Relaxed crystal structures

ThNiAsN (P4/nmm), relaxed in r2SCAN+rVV10:
{"group": "P4/nmm", "origin": 2, "cell": {"a": 4.096, "c": 8.084}, "sites": [["Th", "2c", 0.25, 0.25, 0.1412], ["Ni", "2b", 0.75, 0.25, 0.5], ["As", "2c", 0.25, 0.25, 0.6371], ["N", "2a", 0.75, 0.25, 0]]}

ThBrCl (P3m1), relaxed in r2SCAN+rVV10:
{"group": "P3m1", "cell": {"a": 3.631, "c": 7.256}, "sites": [["Th", "1a", 0, 0, 0], ["Br", "1b", "1/3", "2/3", 0.2986], ["Cl", "1c", "2/3", "1/3", 0.7237]]}

ThCl2 (R-3m), relaxed in r2SCAN+rVV10:
{"group": "R-3m", "cell": {"a": 3.571, "c": 21.123}, "sites": [["Th", "3a", 0, 0, 0], ["Cl", "6c", 0, 0, 0.2378]]}

Th2BrCl3 (P3m1), relaxed in r2SCAN+rVV10:
{"group": "P3m1", "cell": {"a": 3.6, "c": 14.273}, "sites": [["Th", "1a", 0, 0, 0], ["Th", "1a", 0, 0, 0.4896], ["Cl", "1b", "1/3", "2/3", 0.1407], ["Cl", "1c", "2/3", "1/3", 0.8591], ["Cl", "1c", "2/3", "1/3", 0.3487], ["Br", "1b", "1/3", "2/3", 0.642]]}

ThCo2Si2 (I4/mmm), relaxed in r2SCAN+rVV10:
{"group": "I4/mmm", "cell": {"a": 4.055, "c": 9.441}, "sites": [["Th", "2a", 0, 0, 0], ["Co", "4d", 0, 0.5, 0.25], ["Si", "4e", 0, 0, 0.3644]]}
